Relaxed crystal structures

BaSe2 (C2/c), relaxed in r2SCANh:
{"group": "C2/c", "cell": {"a": 9.835, "b": 4.971, "c": 9.392, "beta": 118.25}, "sites": [["Ba", "4e", 0, 0.1305, 0.25], ["Se", "8f", 0.157, 0.3681, 0.0253]]}

BaSe2 (I4/mcm), relaxed in r2SCAN+rVV10:
{"group": "I4/mcm", "cell": {"a": 6.638, "c": 8.479}, "sites": [["Ba", "4a", 0, 0, 0.25], ["Se", "8h", 0.1278, 0.6278, 0]]}

BaSe2 (C2/c), relaxed in r2SCAN+rVV10:
{"group": "C2/c", "cell": {"a": 4.921, "b": 9.762, "c": 8.598, "beta": 106.75}, "sites": [["Ba", "4e", 0, 0.6405, 0.25], ["Se", "8f", 0.8626, 0.1047, 0.9737]]}

BaSe2 (P3121), relaxed in r2SCAN+rVV10:
{"group": "P3_121", "cell": {"a": 5.36, "c": 12.175}, "sites": [["Ba", "3a", 0.4873, 0, "1/3"], ["Se", "3b", 0.0321, 0, "5/6"], ["Se", "3b", 0.4775, 0, "5/6"]]}

BaSe2 (C2/c), relaxed in r2SCAN+rVV10:
{"group": "C2/c", "cell": {"a": 19.503, "b": 9.868, "c": 9.578, "beta": 120.47}, "sites": [["Ba", "4e", 0, 0.8078, 0.25], ["Ba", "4e", 0, 0.3131, 0.25], ["Ba", "8f", 0.2458, 0.0637, 0.2352], ["Se", "8f", 0.0598, 0.9419, 0.0237], ["Se", "8f", 0.3111, 0.6947, 0.0284], ["Se", "8f", 0.9216, 0.5616, 0.9702], ["Se", "8f", 0.8269, 0.6761, 0.0222]]}

BaSe2 (C2221), relaxed in r2SCAN+rVV10:
{"group": "C222_1", "cell": {"a": 9.768, "b": 4.918, "c": 16.464}, "sites": [["Ba", "4a", 0.72, 0, 0], ["Ba", "4b", 0, 0.7508, 0.25], ["Se", "8c", 0.965, 0.2514, 0.1116], ["Se", "8c", 0.7553, 0.4976, 0.1383]]}

Ba2Se3 (I41md), relaxed in r2SCAN+rVV10:
{"group": "I4_1md", "cell": {"a": 6.135, "c": 16.841}, "sites": [["Ba", "4a", 0, 0, 0.196], ["Ba", "4a", 0, 0, 0.7993], ["Se", "4a", 0, 0, -0.0001], ["Se", "8b", 0, 0.1956, 0.6142]]}

BaSe2 (C2221), relaxed in r2SCAN+rVV10:
{"group": "C222_1", "cell": {"a": 9.77, "b": 4.915, "c": 32.944}, "sites": [["Ba", "4a", 0.4431, 0, 0], ["Ba", "8c", 0.7224, 0.7514, 0.125], ["Ba", "4b", 0, -0.0037, 0.25], ["Se", "8c", 0.6881, 0.2519, 0.0558], ["Se", "8c", 0.4781, 0.4975, 0.0692], ["Se", "8c", 0.756, 0.2526, 0.1943], ["Se", "8c", 0.9666, 0.4953, 0.1807]]}
